Relaxed structures from a DFT study of the reaction 2 As (top layer) → As2(g) + a dimer vacancy (desorption of a group V dimer) at the two atoms of one dimer (bare As and bare As) on clean GaAs(001)-β2(2×4)

They can include metastable forms and reference structures, such as a clean host or a free molecule. Learned potentials proposed many of the starting structures, and made any amorphous part.

A slab (As54Ga44H24), relaxed in r2SCAN+rVV10 with the first 56 atoms held:
122
Lattice="15.9741 0 0 0 15.9741 0 0 0 25" pbc="T T F"
H 0.833 0 6
H 3.16 0 6
H 7.154 0 6
H 8.82 0 6
H 11.147 0 6
H 15.141 0 6
H 3.16 3.994 6
H 4.827 3.994 6
H 7.154 3.994 6
H 11.147 3.994 6
H 12.814 3.994 6
H 15.141 3.994 6
H 0.833 7.987 6
H 3.16 7.987 6
H 7.154 7.987 6
H 8.82 7.987 6
H 11.147 7.987 6
H 15.141 7.987 6
H 3.16 11.981 6
H 4.827 11.981 6
H 7.154 11.981 6
H 11.147 11.981 6
H 12.814 11.981 6
H 15.141 11.981 6
As 1.997 0 6.994
As 5.99 0 6.994
As 9.984 0 6.994
As 13.977 0 6.994
As 1.997 3.994 6.994
As 5.99 3.994 6.994
As 9.984 3.994 6.994
As 13.977 3.994 6.994
As 1.997 7.987 6.994
As 5.99 7.987 6.994
As 9.984 7.987 6.994
As 13.977 7.987 6.994
As 1.997 11.981 6.994
As 5.99 11.981 6.994
As 9.984 11.981 6.994
As 13.977 11.981 6.994
Ga 1.997 1.997 8.406
Ga 5.99 1.997 8.406
Ga 9.984 1.997 8.406
Ga 13.977 1.997 8.406
Ga 1.997 5.99 8.406
Ga 5.99 5.99 8.406
Ga 9.984 5.99 8.406
Ga 13.977 5.99 8.406
Ga 1.997 9.984 8.406
Ga 5.99 9.984 8.406
Ga 9.984 9.984 8.406
Ga 13.977 9.984 8.406
Ga 1.997 13.977 8.406
Ga 5.99 13.977 8.406
Ga 9.984 13.977 8.406
Ga 13.977 13.977 8.406
As 4.004 1.993 9.789
As 11.971 1.973 9.762
As 0.051 2.085 9.767
As 8.008 2.057 9.78
As 8.015 5.898 9.795
As 4.011 5.986 9.812
As 11.956 9.921 9.792
As 0.053 10.047 9.777
As 4.01 9.987 9.809
As 8.014 10.076 9.791
As 8.008 13.917 9.781
As 4.004 13.982 9.791
As 12.029 6.016 9.939
As 15.963 5.963 9.916
As 15.96 13.93 9.906
As 12.044 13.97 9.905
Ga 8.129 7.988 11.04
Ga 8.063 0 11.07
Ga 4.063 0 11.152
Ga 12.333 0.073 11.218
Ga 15.783 0.104 11.158
Ga 4.069 3.973 11.248
Ga 4.074 7.987 11.177
Ga 15.779 8.091 11.213
Ga 4.068 11.999 11.246
Ga 8.082 3.948 11.308
Ga 12.175 3.9 11.285
Ga 12.175 11.864 11.284
Ga 8.079 12.022 11.306
Ga 15.913 3.933 11.367
Ga 12.214 8.066 11.365
Ga 15.913 11.892 11.367
As 6.081 -0.001 12.443
As 10.154 0.004 12.412
As 6.15 7.988 12.394
As 1.947 0.012 12.453
As 1.994 7.999 12.564
As 6.048 3.915 12.732
As 10.005 7.992 12.697
As 6.046 12.051 12.73
As 14.073 0.732 12.812
As 14.024 3.269 12.819
As 2.117 4.014 12.797
As 10.064 4.007 12.807
As 14.021 11.267 12.83
As 10.061 11.946 12.804
As 2.117 11.952 12.794
As 14.06 8.731 12.861
Ga 8.871 6.023 13.717
Ga 8.866 9.948 13.726
Ga 2.696 1.854 13.815
Ga 9.444 1.854 13.77
Ga 2.902 6.134 13.816
Ga 2.912 9.844 13.832
Ga 2.685 14.124 13.795
Ga 9.452 14.112 13.753
Ga 6.318 6.092 13.924
Ga 6.324 9.877 13.933
Ga 6.074 1.779 14.084
Ga 6.073 14.186 14.075
As 4.518 6.726 15.543
As 4.14 1.246 15.605
As 8.021 1.242 15.583
As 4.526 9.24 15.554
As 4.133 14.714 15.591
As 8.024 14.708 15.57
